Relaxed point defects in As5In6Te2K (P-4m2)

Each is one defect in a periodic cell, named by the atoms that it adds and removes. Nearby atoms may have rearranged, and its site needn't be the most stable one. Unless it was free, the lattice is the bulk crystal's, which may come from another functional.

Te in place of one In atom (As25In29K5Te11, charge +1), relaxed in r2SCAN:
70
Lattice="8.6793 -4.3396 0 4.3396 8.6793 0 4.3396 0 22.8954" pbc="T T T"
As 4.34 -0.002 0.014
As 8.684 0.007 0.016
As 4.339 4.332 0.013
As 8.677 4.341 0.014
As 13.017 4.339 0.018
In 2.169 -0.003 1.54
In 6.511 0.001 1.536
In 10.852 -0.001 1.539
In 6.509 4.338 1.537
In 10.847 4.342 1.539
As 6.505 -2.167 3.046
As 2.168 2.168 3.047
As 6.51 2.169 3.046
As 10.847 2.17 3.045
As 6.504 6.508 3.047
In 8.676 -2.168 4.56
In 4.339 2.169 4.561
In 8.679 2.165 4.563
In 4.333 6.516 4.563
In 8.674 6.511 4.561
As 4.34 0 6.076
As 8.68 -0.004 6.079
As 4.337 4.341 6.07
As 8.682 4.34 6.071
As 13.016 4.345 6.078
In 2.17 0.005 7.582
In 6.509 -0.007 7.585
In 10.853 0.006 7.584
In 6.51 4.339 7.57
In 10.845 4.336 7.584
Te 6.516 -2.178 9.376
Te 10.838 -2.165 9.368
Te 6.502 2.17 9.351
Te 10.843 2.172 9.367
Te 6.519 6.508 9.35
K 4.346 -0.001 11.307
K 8.684 0.023 11.345
K 8.637 4.298 11.344
K 13.026 4.305 11.347
K 4.388 4.374 11.344
Te 10.984 -2.154 13.351
Te 10.751 6.479 13.402
Te 6.533 2.141 13.509
Te 10.853 2.168 13.521
Te 6.505 6.533 13.512
Te 8.691 -2.176 15.288
In 4.372 2.183 15.276
In 8.687 2.175 15.278
In 13.021 2.156 15.278
In 8.649 6.49 15.301
As 4.34 0.003 16.785
As 13.028 0 16.811
As 8.674 4.326 16.819
As 8.678 0.049 16.914
As 13.017 4.282 16.914
In 6.509 4.336 18.35
In 6.445 0.001 18.388
In 10.911 -0.017 18.385
In 10.791 4.348 18.393
In 15.255 4.337 18.387
As 10.859 -2.177 19.887
As 6.505 2.176 19.873
As 10.85 2.164 19.87
As 15.192 2.159 19.868
As 10.841 6.514 19.885
In 8.679 -2.17 21.406
In 13.026 -2.166 21.416
In 8.676 2.162 21.401
In 13.022 2.175 21.401
In 8.672 6.506 21.413

K in place of one Te atom (As25In30K6Te9, charge +1), relaxed in r2SCAN:
70
Lattice="8.6793 -4.3396 0 4.3396 8.6793 0 4.3396 0 22.8954" pbc="T T T"
As 0.017 -0.003 0.006
As 4.315 4.344 0.006
In 2.188 0.025 1.536
In 6.506 0.001 1.459
In 10.827 -0.027 1.537
In 10.828 4.315 1.455
In 6.523 4.369 1.453
As 6.42 -2.188 2.931
As 6.586 2.192 2.93
As 10.807 2.177 3.004
As 6.543 6.504 3.004
As 2.166 2.17 3.094
In 4.335 6.51 4.434
In 8.534 -2.175 4.452
In 4.474 2.18 4.456
In 8.665 2.218 4.56
In 8.683 6.465 4.566
As 4.414 0.016 5.975
As 8.588 -0.01 5.97
As 12.96 4.323 5.953
As 4.38 4.36 5.958
As 8.674 4.34 6.186
In 2.166 0.578 7.248
In 10.828 -0.556 7.254
In 6.502 0.006 7.588
In 10.925 4.098 7.611
In 6.422 4.589 7.61
Te 10.804 1.675 9.249
Te 6.554 7.01 9.243
Te 6.917 -2.265 9.356
Te 6.098 2.275 9.367
K 10.93 -2.172 10.191
K 8.687 4.337 11.273
K 12.816 4.082 11.63
K 4.564 4.615 11.631
K 4.568 -0.238 11.667
K 8.469 0.216 11.662
Te 10.856 -2.166 13.482
Te 10.82 2.116 13.57
Te 6.497 2.253 13.563
Te 10.876 6.417 13.568
Te 6.553 6.567 13.577
In 8.701 -2.178 15.334
In 4.334 2.174 15.331
In 13.024 2.171 15.335
In 8.661 2.184 15.364
In 8.712 6.487 15.368
As 4.345 0.004 16.828
As 8.673 -0.008 16.829
As 13.012 0.001 16.831
As 13.031 4.338 16.837
As 8.683 4.335 16.871
In 6.506 -0.001 18.357
In 10.842 0.002 18.35
In 6.497 4.341 18.363
In 10.866 4.338 18.37
In 15.199 4.335 18.356
As 10.855 -2.167 19.851
As 6.509 2.169 19.855
As 10.845 2.163 19.862
As 15.196 2.17 19.862
As 10.84 6.512 19.861
In 8.681 -2.152 21.357
In 13.022 -2.186 21.372
In 8.673 2.187 21.375
In 13.019 2.152 21.366
In 8.678 6.509 21.394
As 13.016 4.342 22.831
As 8.667 0.019 22.871
As 13.029 -0.021 22.874

K in place of one Te atom (As25In30K6Te9, charge +3), relaxed in r2SCAN:
70
Lattice="8.6793 -4.3396 0 4.3396 8.6793 0 4.3396 0 22.8954" pbc="T T T"
In 2.187 -0.001 1.452
In 6.51 0 1.491
In 10.832 0.001 1.457
In 6.505 4.343 1.451
In 10.847 4.342 1.451
As 6.526 -2.188 3.013
As 2.166 2.169 3.001
As 6.487 2.191 3.009
As 10.788 2.174 2.988
As 6.565 6.511 2.989
In 4.337 6.517 4.349
In 8.699 -2.168 4.485
In 4.314 2.172 4.481
In 8.63 2.235 4.506
In 8.722 6.448 4.51
As 4.435 -0.015 6.03
As 8.582 0.022 6.029
As 12.941 4.301 5.999
As 4.414 4.385 5.995
As 8.677 4.342 6.172
In 10.84 0.619 7.106
In 6.516 8.062 7.106
In 6.509 0.006 7.691
In 6.481 4.343 7.668
In 10.871 4.349 7.672
Te 6.974 -2.176 9.433
K 10.848 -2.163 9.411
Te 10.776 2.057 9.445
Te 6.035 2.189 9.431
Te 6.582 6.631 9.445
K 8.677 4.336 11.621
K 12.923 4.177 11.848
K 4.495 -0.147 11.868
K 8.531 0.146 11.869
K 13.12 0.156 11.85
Te 10.85 -2.173 13.351
Te 10.818 2.145 13.595
Te 6.504 2.239 13.591
Te 10.856 6.435 13.59
Te 6.542 6.53 13.601
In 8.723 -2.172 15.303
In 4.296 2.171 15.304
In 8.662 2.19 15.397
In 13.018 2.167 15.37
In 8.701 6.486 15.398
As 4.326 0.016 16.819
As 8.691 -0.018 16.82
As 12.993 -0.018 16.827
As 13.044 4.355 16.822
As 8.68 4.338 16.891
In 6.507 0 18.323
In 10.841 -0.002 18.359
In 6.483 4.323 18.355
In 15.193 4.333 18.355
In 10.878 4.353 18.354
As 10.859 2.176 19.85
As 10.852 6.524 19.849
As 10.851 -2.174 19.856
As 6.511 2.155 19.854
As 15.179 2.16 19.85
In 8.686 2.181 21.346
In 8.676 6.507 21.34
In 8.681 -2.158 21.352
In 13.02 -2.181 21.354
In 13.018 2.168 21.36
As 8.697 0.013 22.872
As 13.005 -0.01 22.874
As 8.669 4.348 22.874
As 13.015 4.346 22.866
As 8.685 8.667 22.875

K in place of one Te atom (As25In30K6Te9, charge -1), loosely relaxed in r2SCAN:
70
Lattice="8.6793 -4.3396 0 4.3396 8.6793 0 4.3396 0 22.8954" pbc="T T T"
In 6.489 0.013 1.49
In 10.82 -0.019 1.542
In 10.834 4.323 1.477
In 6.501 4.365 1.484
In 2.168 0.018 1.553
As 6.438 -2.179 2.947
As 6.514 2.197 2.966
As 10.808 2.176 3.002
As 6.504 6.502 3.017
As 2.15 2.174 3.076
In 8.554 -2.165 4.504
In 4.403 2.19 4.548
In 4.309 6.474 4.508
In 8.648 2.22 4.562
In 8.667 6.492 4.577
As 4.277 0.005 6.039
As 8.618 0.017 6.002
As 12.961 4.314 5.972
As 4.23 4.354 6.064
As 8.634 4.351 6.171
In 6.458 -0.004 7.519
In 2.064 0.53 7.504
In 10.699 -0.532 7.589
In 10.895 4.2 7.607
In 6.373 4.505 7.61
Te 10.807 1.909 9.299
Te 6.589 6.83 9.293
Te 6.874 -2.176 9.353
Te 6.199 2.181 9.392
K 11.454 -2.252 10.251
K 8.712 4.309 10.996
K 12.827 4.131 11.426
K 8.56 0.197 11.49
K 4.663 4.74 11.465
K 4.657 -0.404 11.564
Te 10.851 -2.156 13.493
Te 10.845 2.132 13.541
Te 6.504 2.223 13.511
Te 10.896 6.39 13.582
Te 6.562 6.579 13.578
In 8.711 -2.175 15.341
In 4.351 2.173 15.299
In 8.67 2.183 15.311
In 13.026 2.176 15.315
In 8.719 6.484 15.358
As 4.351 0.008 16.814
As 8.675 0.007 16.814
As 13.015 -0.001 16.81
As 13.032 4.334 16.833
As 8.679 4.324 16.851
In 10.847 0.004 18.337
In 15.202 4.337 18.347
In 6.509 0.009 18.353
In 6.494 4.339 18.354
In 10.861 4.337 18.358
As 10.843 -2.165 19.833
As 10.844 2.164 19.847
As 15.186 2.171 19.845
As 10.842 6.513 19.843
As 6.5 2.174 19.854
In 8.674 -2.155 21.369
In 13.005 -2.178 21.38
In 8.672 2.185 21.383
In 13.012 2.16 21.374
In 8.673 6.511 21.383
As 13.004 4.343 22.842
As 4.349 -0.003 22.882
As 8.654 0.013 22.868
As 13.01 -0.008 22.871
As 8.649 4.348 22.883

K in place of one Te atom (As25In30K6Te9, charge +2, atomic moments summing to 0.6 μB), relaxed in r2SCAN:
70
Lattice="8.6793 -4.3396 0 4.3396 8.6793 0 4.3396 0 22.8954" pbc="T T T"
As 8.664 -0.017 -0.002
As 4.332 4.334 -0.001
As 4.346 8.661 0.001
In 2.187 -0.006 1.482
In 6.51 -0.016 1.52
In 10.833 -0.009 1.484
In 6.508 4.328 1.48
In 10.852 4.319 1.486
As 6.539 -2.205 3.034
As 2.158 2.159 3.02
As 6.481 2.173 3.026
As 10.805 2.152 3.012
As 6.566 6.501 2.998
In 4.36 6.437 4.404
In 8.699 -2.17 4.542
In 4.309 2.181 4.512
In 8.626 2.153 4.537
In 8.722 6.437 4.525
As 12.945 4.267 6.048
As 4.385 -0.033 6.056
As 8.647 -0.011 6.114
As 4.38 4.34 6.075
As 8.701 4.316 6.164
In 10.856 1.284 6.896
In 6.497 7.93 7.155
In 6.506 -0.02 7.644
In 6.508 4.26 7.636
In 10.855 4.33 7.75
K 10.875 -1.804 8.317
Te 6.954 -2.148 9.439
Te 6.054 2.134 9.417
Te 6.593 6.502 9.47
Te 10.779 2.118 9.606
K 8.693 4.324 11.617
K 4.424 -0.113 11.773
K 8.582 0.122 11.795
K 13.06 0.095 11.778
K 12.967 4.228 11.759
Te 10.843 -2.178 13.452
Te 6.504 2.209 13.598
Te 10.832 2.164 13.623
Te 6.523 6.509 13.602
Te 10.851 6.469 13.594
In 8.707 -2.175 15.33
In 4.305 2.167 15.329
In 8.662 2.176 15.401
In 13.019 2.164 15.387
In 8.691 6.49 15.39
As 4.33 0.006 16.841
As 8.68 -0.02 16.849
As 13.034 4.349 16.849
As 13.004 -0.02 16.851
As 8.676 4.336 16.89
In 6.502 -0.007 18.356
In 10.842 -0.007 18.371
In 6.492 4.326 18.374
In 10.866 4.343 18.371
In 15.193 4.332 18.37
As 10.849 -2.178 19.875
As 6.508 2.155 19.876
As 10.854 2.168 19.868
As 15.181 2.161 19.871
As 10.848 6.51 19.873
In 8.679 -2.172 21.379
In 13.016 -2.186 21.381
In 8.684 2.168 21.374
In 13.015 2.159 21.383
In 8.674 6.498 21.373
As 8.698 -0.001 22.893
As 13.019 4.332 22.888

K in place of one As atom (As24In30K6Te10, charge +2), relaxed in r2SCAN:
70
Lattice="8.6793 -4.3396 0 4.3396 8.6793 0 4.3396 0 22.8954" pbc="T T T"
As 4.206 4.302 0.049
In 10.804 4.422 1.403
In 10.675 -0.155 1.537
In 6.431 0.027 1.475
In 2.09 0.087 1.489
In 6.439 4.346 1.454
As 10.664 2.187 2.854
As 6.433 -2.148 2.994
As 6.398 2.199 2.994
As 6.42 6.565 2.987
As 1.967 2.071 3.24
In 4.15 5.972 4.091
In 8.573 2.22 4.465
In 8.605 6.438 4.467
In 4.281 2.151 4.567
In 8.355 -2.414 4.808
As 9.025 0.003 5.814
As 4.673 -0.035 5.992
As 8.75 4.344 6.03
As 4.494 4.353 6.117
K 5.679 7.919 6.534
In 11.156 4.804 7.085
In 6.991 0.079 7.343
In 10.986 0.159 7.578
In 6.713 4.464 7.654
In 3.878 0.342 8.463
Te 11.101 2.572 8.98
Te 10.513 -2.213 9.08
Te 6.597 -1.967 9.205
Te 6.329 2.104 9.256
Te 6.802 6.633 9.484
K 12.894 0.033 11.522
K 8.715 4.333 11.505
K 8.58 0.004 11.647
K 13.007 4.328 11.573
K 4.287 -0.027 12.033
Te 10.766 -2.138 13.549
Te 6.436 2.227 13.536
Te 10.773 2.168 13.511
Te 6.417 6.452 13.567
Te 10.789 6.452 13.554
In 8.608 -2.183 15.349
In 4.266 2.198 15.336
In 8.608 2.163 15.316
In 12.928 2.16 15.329
In 8.6 6.469 15.34
As 4.257 -0.005 16.804
As 8.582 -0.003 16.831
As 8.607 4.314 16.846
As 12.93 4.323 16.837
As 12.925 0.006 16.853
In 6.407 -0.014 18.342
In 10.746 -0.003 18.347
In 6.428 4.332 18.344
In 15.112 4.326 18.324
In 10.773 4.326 18.361
As 10.741 -2.183 19.838
As 6.432 2.161 19.847
As 10.767 2.158 19.875
As 15.112 2.165 19.855
As 10.736 6.497 19.87
In 8.574 -2.16 21.348
In 12.921 -2.184 21.309
In 8.594 2.165 21.37
In 12.952 2.157 21.36
In 8.573 6.471 21.395
As 17.312 4.348 22.847
As 8.593 -0.002 22.89
As 12.918 -0.035 22.858
As 12.939 4.346 22.859

K in place of one As atom (As24In30K6Te10, charge +4), loosely relaxed in r2SCAN:
70
Lattice="8.6793 -4.3396 0 4.3396 8.6793 0 4.3396 0 22.8954" pbc="T T T"
In 2.138 -0.064 1.287
In 6.479 0.028 1.346
In 10.836 0.003 1.274
In 10.84 4.346 1.291
In 6.546 4.288 1.418
As 2.208 2.122 2.791
As 10.717 2.189 2.839
As 6.456 -2.184 2.873
As 6.601 6.522 2.932
As 6.512 2.119 2.975
In 8.702 -1.78 4.03
In 4.289 6.155 3.975
In 4.287 2.124 4.365
In 8.663 2.094 4.495
In 8.745 6.546 4.5
As 4.134 4.317 5.813
As 8.676 4.326 5.919
As 4.418 0.032 5.974
As 8.853 -0.11 6.055
In 6.33 4.412 7.081
In 6.65 0.105 7.37
K 12.831 4.891 7.486
In 10.973 -0.081 7.663
In 3.446 -0.399 8.354
In 9.233 3.986 8.444
Te 6.735 2.368 9.095
Te 6.205 6.231 9.237
Te 5.894 -1.921 9.329
Te 11.195 2.267 9.273
Te 11.073 -2.304 9.443
K 8.677 0.044 11.713
K 13.01 -0.033 11.819
K 13.029 4.352 11.885
K 4.336 0.051 12.04
K 8.635 4.379 12.03
Te 10.837 2.163 13.55
Te 10.813 -2.117 13.586
Te 6.507 2.176 13.576
Te 6.482 6.533 13.576
Te 10.871 6.537 13.57
In 8.679 6.519 15.345
In 8.669 -2.161 15.38
In 4.318 2.197 15.351
In 8.687 2.153 15.351
In 12.986 2.175 15.351
As 4.327 0.014 16.809
As 8.663 0.007 16.844
As 13 0.013 16.831
As 8.669 4.341 16.805
As 13.005 4.337 16.827
In 6.485 0.018 18.307
In 10.833 0.003 18.317
In 6.502 4.346 18.291
In 10.831 4.344 18.296
In 15.181 4.332 18.295
As 10.836 -2.181 19.791
As 6.506 2.185 19.804
As 10.83 2.179 19.799
As 15.178 2.163 19.798
As 10.835 6.517 19.784
In 8.662 -2.173 21.248
In 13.006 -2.171 21.248
In 8.673 6.482 21.25
In 8.671 2.178 21.278
In 13.002 2.172 21.255
As 8.659 8.659 22.748
As 8.668 -0.009 22.769
As 12.98 -0.004 22.767
As 8.722 4.341 22.816
As 12.993 4.344 22.775

K in place of one As atom (As24In30K6Te10, charge -2), relaxed in r2SCAN:
70
Lattice="8.6793 -4.3396 0 4.3396 8.6793 0 4.3396 0 22.8954" pbc="T T T"
As 4.49 -0.066 -0.002
As 4.369 4.3 0.017
As 4.381 8.632 0.002
In 2.281 -0.078 1.448
In 10.834 -0.022 1.536
In 6.595 4.323 1.473
In 10.859 4.351 1.55
In 6.611 -0.11 1.667
As 2.224 2.085 2.927
As 6.627 2.18 2.99
As 10.859 2.164 2.974
As 6.633 6.467 2.965
As 6.753 -2.28 3.206
In 4.398 2.253 4.41
In 4.419 7.047 4.413
In 8.78 6.505 4.537
In 8.748 2.183 4.602
In 9.104 -2.689 4.845
As 4.01 4.555 5.72
As 8.704 -0.106 5.932
As 4.453 0.093 5.924
As 8.644 4.383 6.132
In 2.11 0.58 7.066
In 6.163 4.446 7.09
K 11.766 4.085 7.216
In 6.588 0.116 7.475
In 10.743 0.137 7.608
Te 6.148 6.873 8.659
In 8.787 4.783 8.967
Te 6.448 2.409 9.095
Te 6.757 -1.933 9.348
Te 10.985 -2.084 9.361
Te 10.683 2.117 9.608
K 4.33 -0.077 11.001
K 4.445 4.418 11.179
K 13.052 4.359 11.22
K 8.735 -0.033 11.414
K 8.775 4.173 12.139
Te 10.92 -2.232 13.492
Te 6.541 2.043 13.543
Te 6.566 6.518 13.493
Te 10.936 6.486 13.545
Te 10.957 2.026 13.602
In 8.778 -2.235 15.295
In 4.369 2.13 15.301
In 8.736 2.061 15.328
In 13.119 2.117 15.342
In 8.745 6.505 15.298
As 8.747 -0.084 16.849
As 13.111 -0.059 16.838
As 4.39 -0.032 16.833
As 8.737 4.293 16.779
As 13.091 4.293 16.831
In 10.899 4.308 18.325
In 6.563 -0.046 18.357
In 10.932 -0.035 18.352
In 6.604 4.265 18.358
In 15.247 4.284 18.364
As 10.934 -2.213 19.837
As 10.916 2.146 19.844
As 15.254 2.101 19.85
As 6.596 2.107 19.882
As 10.893 6.468 19.856
In 8.754 -2.194 21.346
In 13.084 -2.226 21.4
In 8.775 2.126 21.422
In 13.084 2.121 21.386
In 8.728 6.465 21.409
As 13.094 4.323 22.827
As 13.032 -0.05 22.876

K in place of one As atom (As24In30K6Te10, charge -4), relaxed in r2SCAN:
70
Lattice="8.6793 -4.3396 0 4.3396 8.6793 0 4.3396 0 22.8954" pbc="T T T"
K 1.21 1.173 0.006
As 8.758 0.04 0.078
As 8.639 4.336 0.069
In 11.194 4.254 1.135
In 6.567 -0.158 1.484
In 6.417 4.216 1.527
In 10.907 0.043 1.653
In 3.518 -0.041 2.445
As 6.492 -2.356 2.985
As 10.791 2.271 3.035
As 6.36 6.404 3.025
As 6.401 2.044 3.057
As 2.056 2.204 3.132
In 8.611 2.158 4.501
In 8.623 6.471 4.481
In 8.55 -2.153 4.577
In 4.251 2.198 4.629
In 4.24 6.483 4.555
As 4.259 -0.034 6.119
As 8.571 0.016 6.115
As 8.617 4.312 6.092
As 12.961 4.326 6.109
As 4.262 4.361 6.172
In 2.104 -0.01 7.617
In 6.406 -0.014 7.629
In 10.74 -0.02 7.614
In 6.468 4.317 7.613
In 10.785 4.301 7.585
Te 6.453 -2.214 9.414
Te 10.764 -2.179 9.434
Te 6.438 2.159 9.445
Te 10.777 2.154 9.42
Te 6.443 6.491 9.421
K 4.29 -0.044 11.44
K 12.966 -0.03 11.445
K 8.621 -0.032 11.453
K 8.622 4.318 11.454
K 12.967 4.305 11.455
Te 10.8 2.126 13.448
Te 10.828 -2.23 13.461
Te 6.475 2.114 13.471
Te 6.508 6.467 13.475
Te 10.841 6.469 13.486
In 8.681 -2.245 15.288
In 4.309 2.129 15.288
In 8.644 2.126 15.283
In 12.979 2.083 15.255
In 8.667 6.496 15.297
As 8.68 -0.063 16.759
As 12.991 -0.055 16.781
As 4.315 -0.032 16.804
As 8.659 4.31 16.758
As 13.02 4.253 16.75
In 6.525 -0.107 18.329
In 10.837 4.369 18.313
In 10.812 -0.123 18.374
In 15.147 4.215 18.354
In 6.524 4.291 18.356
As 6.635 2.053 19.8
As 10.881 2.165 19.764
As 10.723 -2.338 19.877
As 15.227 2.1 19.91
As 10.602 6.473 19.886
In 13 -0.894 20.414
In 8.786 2.154 21.335
In 12.833 6.391 21.299
In 12.998 2.227 21.396
In 8.559 6.853 21.764
As 8.749 -0.086 22.756
As 8.629 4.313 22.868

K in place of one As atom (As24In30K6Te10, charge +1, atomic moments summing to 0.6 μB), relaxed in r2SCAN:
70
Lattice="8.6793 -4.3396 0 4.3396 8.6793 0 4.3396 0 22.8954" pbc="T T T"
As 4.216 4.31 0.048
In 10.801 4.419 1.421
In 6.441 0.029 1.478
In 2.089 0.089 1.492
In 6.445 4.345 1.474
In 10.687 -0.143 1.552
As 10.694 2.19 2.872
As 6.437 -2.138 2.986
As 6.386 2.193 3
As 6.447 6.576 2.981
As 1.972 2.082 3.226
In 4.191 6.016 4.129
In 8.577 2.217 4.456
In 8.626 6.547 4.497
In 4.27 2.135 4.598
In 8.362 -2.424 4.806
As 8.962 0.004 5.817
As 8.715 4.379 5.958
As 4.53 0.001 6.11
As 4.494 4.355 6.107
K 5.643 7.98 6.745
In 11.095 4.799 7.046
In 6.908 0.105 7.339
In 10.961 0.145 7.543
In 6.727 4.45 7.654
In 3.934 0.234 8.767
Te 11.069 2.574 8.921
Te 10.508 -2.117 9.121
Te 6.509 -2.008 9.157
Te 6.475 2.159 9.257
Te 6.635 6.462 9.565
K 12.89 -0.007 11.352
K 8.732 4.291 11.402
K 8.588 -0.022 11.507
K 13.016 4.328 11.467
K 4.288 -0.062 12.107
Te 10.773 -2.138 13.548
Te 10.785 2.146 13.491
Te 6.452 2.209 13.53
Te 6.42 6.435 13.574
Te 10.809 6.427 13.55
In 8.622 -2.18 15.34
In 4.279 2.209 15.323
In 8.625 2.159 15.296
In 12.93 2.165 15.314
In 8.61 6.46 15.33
As 4.27 -0.003 16.789
As 8.595 0 16.824
As 12.933 0.013 16.848
As 8.622 4.307 16.84
As 12.941 4.324 16.83
In 6.418 -0.008 18.334
In 10.756 -0.001 18.346
In 6.44 4.334 18.336
In 15.126 4.329 18.315
In 10.786 4.33 18.359
As 10.75 -2.182 19.834
As 6.439 2.165 19.843
As 15.125 2.168 19.845
As 10.775 2.162 19.871
As 10.745 6.503 19.863
In 12.929 -2.177 21.316
In 8.581 -2.158 21.352
In 8.601 2.172 21.374
In 12.962 2.162 21.357
In 8.582 6.476 21.397
As 17.308 4.352 22.845
As 8.598 0.003 22.886
As 12.932 -0.024 22.856
As 12.941 4.346 22.859

K in place of one As atom (As24In30K6Te10, charge +3, atomic moments summing to 0.6 μB), loosely relaxed in r2SCAN:
70
Lattice="8.6793 -4.3396 0 4.3396 8.6793 0 4.3396 0 22.8954" pbc="T T T"
In 2.146 -0.061 1.316
In 10.832 -0.003 1.292
In 10.861 4.346 1.295
In 6.488 0.034 1.374
In 6.549 4.3 1.423
As 2.197 2.123 2.809
As 10.726 2.193 2.832
As 6.447 -2.192 2.872
As 6.527 2.144 2.975
As 6.604 6.518 2.951
In 8.683 -1.75 4.047
In 4.287 6.114 3.983
In 4.296 2.121 4.371
In 8.677 2.186 4.518
In 8.747 6.488 4.545
As 4.234 4.302 5.831
As 4.523 0.026 5.93
As 8.925 -0.048 5.999
As 8.886 4.328 6.046
In 6.459 4.429 7.095
In 6.745 0.166 7.35
K 12.655 4.637 7.548
In 11.017 -0.114 7.645
In 3.546 -0.368 8.312
In 9.156 4.076 8.75
Te 6.045 6.444 9.017
Te 6.594 2.375 9.083
Te 6.035 -1.733 9.343
Te 10.998 -2.358 9.366
Te 10.928 1.98 9.478
K 8.646 0.05 11.563
K 4.37 4.292 11.672
K 12.999 4.334 11.791
K 4.318 0.061 11.956
K 8.626 4.375 12.111
Te 10.807 -2.11 13.555
Te 10.837 2.14 13.565
Te 6.491 2.163 13.581
Te 6.469 6.547 13.569
Te 10.863 6.551 13.566
In 8.68 2.138 15.347
In 4.296 2.199 15.331
In 12.982 2.174 15.348
In 8.67 6.532 15.334
In 8.672 -2.164 15.354
As 4.318 0.021 16.807
As 8.661 -0.006 16.843
As 12.999 0.009 16.826
As 8.665 4.342 16.788
As 13 4.341 16.82
In 6.48 0.012 18.304
In 10.833 -0.001 18.318
In 6.503 4.341 18.285
In 10.825 4.345 18.29
In 15.173 4.328 18.297
As 10.834 -2.183 19.793
As 6.507 2.182 19.801
As 10.827 2.18 19.796
As 15.174 2.158 19.796
As 10.834 6.514 19.785
In 8.662 -2.171 21.261
In 13.008 -2.172 21.253
In 8.67 2.174 21.288
In 12.998 2.171 21.264
In 8.671 6.476 21.256
As 8.678 8.657 22.743
As 8.675 -0.008 22.782
As 12.98 -0.006 22.77
As 8.717 4.339 22.819
As 13.002 4.344 22.777

K in place of one As atom (As24In30K6Te10, charge -1, atomic moments summing to 0.6 μB), loosely relaxed in r2SCAN:
70
Lattice="8.6793 -4.3396 0 4.3396 8.6793 0 4.3396 0 22.8954" pbc="T T T"
As 4.387 4.3 0.025
As 4.379 8.631 0.007
In 2.289 -0.074 1.429
In 10.847 -0.033 1.518
In 6.614 4.327 1.473
In 10.848 4.357 1.534
In 6.619 -0.101 1.636
As 2.239 2.078 2.936
As 6.628 2.177 2.99
As 10.833 2.157 2.958
As 6.651 6.48 2.969
As 6.77 -2.271 3.184
In 4.401 7.066 4.336
In 4.408 2.269 4.412
In 8.816 6.564 4.508
In 8.743 2.091 4.598
In 9.11 -2.777 4.812
As 3.969 4.603 5.698
As 8.664 -0.186 5.974
As 4.464 0.122 5.957
As 8.576 4.369 6.032
In 2.121 0.565 7.104
In 6.11 4.502 7.055
K 11.831 4.079 7.188
In 6.563 0.1 7.533
In 10.724 0.108 7.594
In 8.843 4.575 8.724
Te 6.301 6.797 8.769
Te 6.479 2.493 9.105
Te 10.986 -2.063 9.396
Te 6.543 -2.029 9.392
Te 10.661 2.156 9.566
K 4.354 0.012 11.261
K 4.408 4.435 11.309
K 13.066 4.352 11.302
K 8.716 -0.062 11.452
K 8.767 4.24 12.044
Te 10.914 -2.215 13.507
Te 6.55 2.079 13.528
Te 6.568 6.529 13.499
Te 10.945 2.064 13.587
Te 10.938 6.495 13.557
In 8.773 -2.234 15.317
In 4.378 2.131 15.303
In 8.736 2.074 15.324
In 13.11 2.123 15.338
In 8.744 6.497 15.309
As 8.747 -0.071 16.846
As 13.11 -0.054 16.831
As 4.399 -0.03 16.829
As 8.736 4.291 16.787
As 13.094 4.29 16.838
In 10.933 -0.032 18.346
In 10.901 4.308 18.328
In 6.568 -0.041 18.358
In 6.6 4.269 18.356
In 15.257 4.286 18.359
As 10.937 -2.211 19.832
As 10.919 2.146 19.843
As 6.598 2.112 19.884
As 15.263 2.106 19.851
As 10.895 6.471 19.854
In 8.758 -2.189 21.333
In 13.085 -2.23 21.392
In 8.779 2.134 21.413
In 13.09 2.124 21.371
In 8.734 6.464 21.407
As 13.093 4.328 22.816
As 8.834 -0.06 22.884
As 13.045 -0.049 22.869

K in place of one As atom (As24In30K6Te10, charge -3, atomic moments summing to 0.6 μB), relaxed in r2SCAN:
70
Lattice="8.6793 -4.3396 0 4.3396 8.6793 0 4.3396 0 22.8954" pbc="T T T"
As 8.656 4.331 0.046
As 8.776 0.033 0.093
In 11.155 4.145 1.144
In 6.58 -0.127 1.487
In 6.457 4.24 1.543
In 10.929 0.025 1.662
In 3.526 -0.061 2.428
As 6.53 -2.382 2.908
As 6.364 6.414 3.033
As 6.412 2.058 3.059
As 2.092 2.174 3.124
As 10.793 2.232 3.069
In 8.65 6.444 4.444
In 8.604 2.15 4.527
In 8.568 -2.189 4.551
In 4.269 2.183 4.645
In 4.251 6.467 4.579
As 4.287 -0.07 6.099
As 8.585 -0.014 6.095
As 8.64 4.316 6.086
As 12.976 4.317 6.109
As 4.275 4.341 6.175
In 2.13 -0.03 7.607
In 6.425 -0.024 7.622
In 10.745 -0.035 7.613
In 6.486 4.327 7.611
In 10.803 4.301 7.594
Te 6.462 -2.214 9.409
Te 10.777 -2.2 9.417
Te 10.777 2.142 9.409
Te 6.455 2.156 9.418
Te 6.453 6.486 9.422
K 4.29 -0.039 11.44
K 12.967 -0.033 11.441
K 12.966 4.301 11.449
K 8.626 -0.033 11.451
K 8.623 4.32 11.457
Te 10.823 -2.22 13.479
Te 6.482 2.13 13.488
Te 10.789 2.122 13.468
Te 6.484 6.481 13.494
Te 10.833 6.475 13.482
In 8.667 -2.237 15.285
In 4.31 2.138 15.291
In 8.642 2.132 15.295
In 12.96 2.116 15.275
In 8.661 6.513 15.281
As 8.646 -0.058 16.767
As 4.309 -0.029 16.806
As 12.983 -0.04 16.783
As 8.67 4.332 16.756
As 12.973 4.286 16.786
In 6.499 -0.095 18.35
In 10.787 -0.099 18.347
In 15.136 4.241 18.341
In 6.532 4.286 18.316
In 10.801 4.402 18.367
As 6.604 2.082 19.799
As 10.854 2.174 19.768
As 10.728 -2.306 19.855
As 15.17 2.101 19.876
As 10.607 6.516 19.97
In 12.986 -0.868 20.421
In 8.759 2.193 21.319
In 12.881 6.426 21.323
In 12.97 2.203 21.398
In 8.442 6.788 21.725
As 8.766 -0.041 22.76
K 5.527 1.151 22.888
As 8.656 4.328 22.888
